Relaxed structures from a DFT study of RuI3 adsorbed on Al-terminated RuAl(100)

They can include metastable forms and reference structures, such as a clean host or a free molecule. Learned potentials proposed many of the starting structures, and made any amorphous part.

A slab (Al48I3Ru37), relaxed in rev-vdW-DF2 with the first 48 atoms held:
88
Lattice="10.7907 0 0 -4.1503 9.9606 0 0 0 25" pbc="T T F"
Al 0 0 6
Al 4.15 0.83 6
Al 8.3 1.66 6
Al 1.66 2.49 6
Al 5.81 3.32 6
Al -0.83 4.15 6
Al 3.32 4.98 6
Al 7.471 5.81 6
Al 0.83 6.64 6
Al 4.98 7.471 6
Al -1.66 8.3 6
Al 2.49 9.131 6
Ru 2.075 0.415 7.496
Ru 6.225 1.245 7.496
Ru -0.415 2.075 7.496
Ru 3.735 2.905 7.496
Ru 7.886 3.735 7.496
Ru 1.245 4.565 7.496
Ru 5.395 5.395 7.496
Ru -1.245 6.225 7.496
Ru 2.905 7.056 7.496
Ru 7.055 7.886 7.496
Ru 0.415 8.716 7.496
Ru 4.565 9.546 7.496
Al 0 0 8.993
Al 4.15 0.83 8.993
Al 8.3 1.66 8.993
Al 1.66 2.49 8.993
Al 5.81 3.32 8.993
Al -0.83 4.15 8.993
Al 3.32 4.98 8.993
Al 7.471 5.81 8.993
Al 0.83 6.64 8.993
Al 4.98 7.471 8.993
Al -1.66 8.3 8.993
Al 2.49 9.131 8.993
Ru 2.075 0.415 10.489
Ru 6.225 1.245 10.489
Ru -0.415 2.075 10.489
Ru 3.735 2.905 10.489
Ru 7.886 3.735 10.489
Ru 1.245 4.565 10.489
Ru 5.395 5.395 10.489
Ru -1.245 6.225 10.489
Ru 2.905 7.056 10.489
Ru 7.055 7.886 10.489
Ru 0.415 8.716 10.489
Ru 4.565 9.546 10.489
Al 0.02 0.008 12.003
Al 4.137 0.835 11.971
Al 8.315 1.656 11.974
Al 1.635 2.488 11.99
Al 5.803 3.329 11.972
Al -0.821 4.147 11.983
Al 3.314 4.986 11.977
Al 7.476 5.814 11.979
Al 0.827 6.637 11.979
Al 4.982 7.466 11.978
Al -1.665 8.297 11.977
Al 2.502 9.121 11.976
Ru 6.225 1.244 13.395
Ru 3.734 2.898 13.513
Ru 7.878 3.716 13.5
Ru 1.239 4.572 13.55
Ru 5.4 5.371 13.533
Ru 2.903 7.08 13.535
Ru 7.058 7.895 13.53
Ru 0.418 8.738 13.497
Ru 4.581 9.557 13.523
Ru 2.106 0.422 13.556
Ru -0.456 2.043 13.584
Ru -1.243 6.226 13.559
Al 1.651 2.482 14.803
Al -0.854 4.126 14.808
Al 3.328 4.986 14.797
Al 7.456 5.795 14.809
Al 0.843 6.684 14.824
Al 4.984 7.471 14.793
Al -1.652 8.319 14.816
Al 4.26 0.858 14.94
Al 5.811 3.273 14.922
Al 2.5 9.175 14.916
Al 8.182 1.623 14.952
Al -4.134 9.951 14.991
Ru 6.217 1.237 16.446
I -3.881 9.832 17.592
I 6.107 3.597 17.711
I 2.054 8.822 17.689

A slab (Al48I3Ru37, net moment 0.6 μB), relaxed in rev-vdW-DF2 with the first 48 atoms held:
88
Lattice="10.7907 0 0 -4.1503 9.9606 0 0 0 25" pbc="T T F"
Al 0 0 6
Al 4.15 0.83 6
Al 8.3 1.66 6
Al 1.66 2.49 6
Al 5.81 3.32 6
Al -0.83 4.15 6
Al 3.32 4.98 6
Al 7.471 5.81 6
Al 0.83 6.64 6
Al 4.98 7.471 6
Al -1.66 8.3 6
Al 2.49 9.131 6
Ru 2.075 0.415 7.496
Ru 6.225 1.245 7.496
Ru -0.415 2.075 7.496
Ru 3.735 2.905 7.496
Ru 7.886 3.735 7.496
Ru 1.245 4.565 7.496
Ru 5.395 5.395 7.496
Ru -1.245 6.225 7.496
Ru 2.905 7.056 7.496
Ru 7.055 7.886 7.496
Ru 0.415 8.716 7.496
Ru 4.565 9.546 7.496
Al 0 0 8.993
Al 4.15 0.83 8.993
Al 8.3 1.66 8.993
Al 1.66 2.49 8.993
Al 5.81 3.32 8.993
Al -0.83 4.15 8.993
Al 3.32 4.98 8.993
Al 7.471 5.81 8.993
Al 0.83 6.64 8.993
Al 4.98 7.471 8.993
Al -1.66 8.3 8.993
Al 2.49 9.131 8.993
Ru 2.075 0.415 10.489
Ru 6.225 1.245 10.489
Ru -0.415 2.075 10.489
Ru 3.735 2.905 10.489
Ru 7.886 3.735 10.489
Ru 1.245 4.565 10.489
Ru 5.395 5.395 10.489
Ru -1.245 6.225 10.489
Ru 2.905 7.056 10.489
Ru 7.055 7.886 10.489
Ru 0.415 8.716 10.489
Ru 4.565 9.546 10.489
Al 4.141 0.832 11.983
Al 8.309 1.651 11.972
Al 1.684 2.492 11.99
Al 5.797 3.326 11.973
Al -0.815 4.144 11.972
Al 3.3 4.974 12.004
Al 7.458 5.819 11.976
Al 0.836 6.644 11.978
Al 4.977 7.476 11.978
Al -1.657 8.304 11.98
Al 2.485 9.126 11.98
Al -4.144 9.954 11.978
Ru 7.887 3.736 13.395
Ru 6.231 1.265 13.494
Ru -0.413 2.079 13.514
Ru 5.378 5.386 13.522
Ru -1.248 6.203 13.493
Ru 2.902 7.048 13.535
Ru 7.059 7.858 13.536
Ru 4.561 9.571 13.534
Ru 2.083 0.407 13.551
Ru 3.777 2.936 13.579
Ru 1.216 4.559 13.558
Ru 0.414 8.716 13.561
Al 4.175 0.856 14.808
Al 1.67 2.498 14.803
Al 0.82 6.622 14.816
Al 4.977 7.471 14.793
Al -1.673 8.253 14.825
Al 2.505 9.151 14.813
Al 6.634 9.952 14.796
Al 8.299 1.711 14.923
Al 5.926 3.361 14.948
Al -0.935 4.12 14.938
Al 7.458 5.76 14.918
Al 3.306 4.988 14.992
Ru 7.896 3.742 16.445
I 3.104 5.069 17.597
I 7.836 1.373 17.705
I 8.037 6.123 17.683

A slab (Al48I3Ru37), relaxed in rev-vdW-DF2 with the first 48 atoms held:
88
Lattice="10.7907 0 0 -4.1503 9.9606 0 0 0 25" pbc="T T F"
Al 0 0 6
Al 4.15 0.83 6
Al 8.3 1.66 6
Al 1.66 2.49 6
Al 5.81 3.32 6
Al -0.83 4.15 6
Al 3.32 4.98 6
Al 7.471 5.81 6
Al 0.83 6.64 6
Al 4.98 7.471 6
Al -1.66 8.3 6
Al 2.49 9.131 6
Ru 2.075 0.415 7.496
Ru 6.225 1.245 7.496
Ru -0.415 2.075 7.496
Ru 3.735 2.905 7.496
Ru 7.886 3.735 7.496
Ru 1.245 4.565 7.496
Ru 5.395 5.395 7.496
Ru -1.245 6.225 7.496
Ru 2.905 7.056 7.496
Ru 7.055 7.886 7.496
Ru 0.415 8.716 7.496
Ru 4.565 9.546 7.496
Al 0 0 8.993
Al 4.15 0.83 8.993
Al 8.3 1.66 8.993
Al 1.66 2.49 8.993
Al 5.81 3.32 8.993
Al -0.83 4.15 8.993
Al 3.32 4.98 8.993
Al 7.471 5.81 8.993
Al 0.83 6.64 8.993
Al 4.98 7.471 8.993
Al -1.66 8.3 8.993
Al 2.49 9.131 8.993
Ru 2.075 0.415 10.489
Ru 6.225 1.245 10.489
Ru -0.415 2.075 10.489
Ru 3.735 2.905 10.489
Ru 7.886 3.735 10.489
Ru 1.245 4.565 10.489
Ru 5.395 5.395 10.489
Ru -1.245 6.225 10.489
Ru 2.905 7.056 10.489
Ru 7.055 7.886 10.489
Ru 0.415 8.716 10.489
Ru 4.565 9.546 10.489
Al 4.138 0.834 11.972
Al 8.302 1.664 11.972
Al 1.654 2.492 11.981
Al 5.809 3.325 11.978
Al -0.836 4.158 11.986
Al 3.314 4.989 11.987
Al 7.479 5.809 11.989
Al 0.835 6.622 11.977
Al 4.99 7.454 11.98
Al -1.675 8.297 11.983
Al 2.498 9.123 11.968
Al -4.132 9.958 11.982
Ru 6.223 1.242 13.412
Ru 0.428 8.719 13.449
Ru -0.444 2.068 13.532
Ru 3.746 2.888 13.515
Ru 7.867 3.701 13.542
Ru 5.399 5.372 13.526
Ru 4.563 9.539 13.465
Ru 2.091 0.419 13.554
Ru 1.25 4.568 13.553
Ru -1.245 6.238 13.569
Ru 2.904 7.087 13.578
Ru 7.071 7.894 13.576
Al 10.757 0.018 14.838
Al 1.654 2.481 14.799
Al -0.843 4.135 14.803
Al 3.342 4.971 14.824
Al 7.455 5.787 14.818
Al 0.831 6.676 14.814
Al 4.986 7.476 14.803
Al 4.182 0.806 14.937
Al -1.601 8.341 14.864
Al 2.474 9.217 14.938
Al 8.28 1.606 14.96
Al 5.793 3.309 14.991
Ru 6.196 1.279 16.335
I 0.035 9.745 17.617
I 8.652 0.908 17.665
I 5.52 3.78 17.688
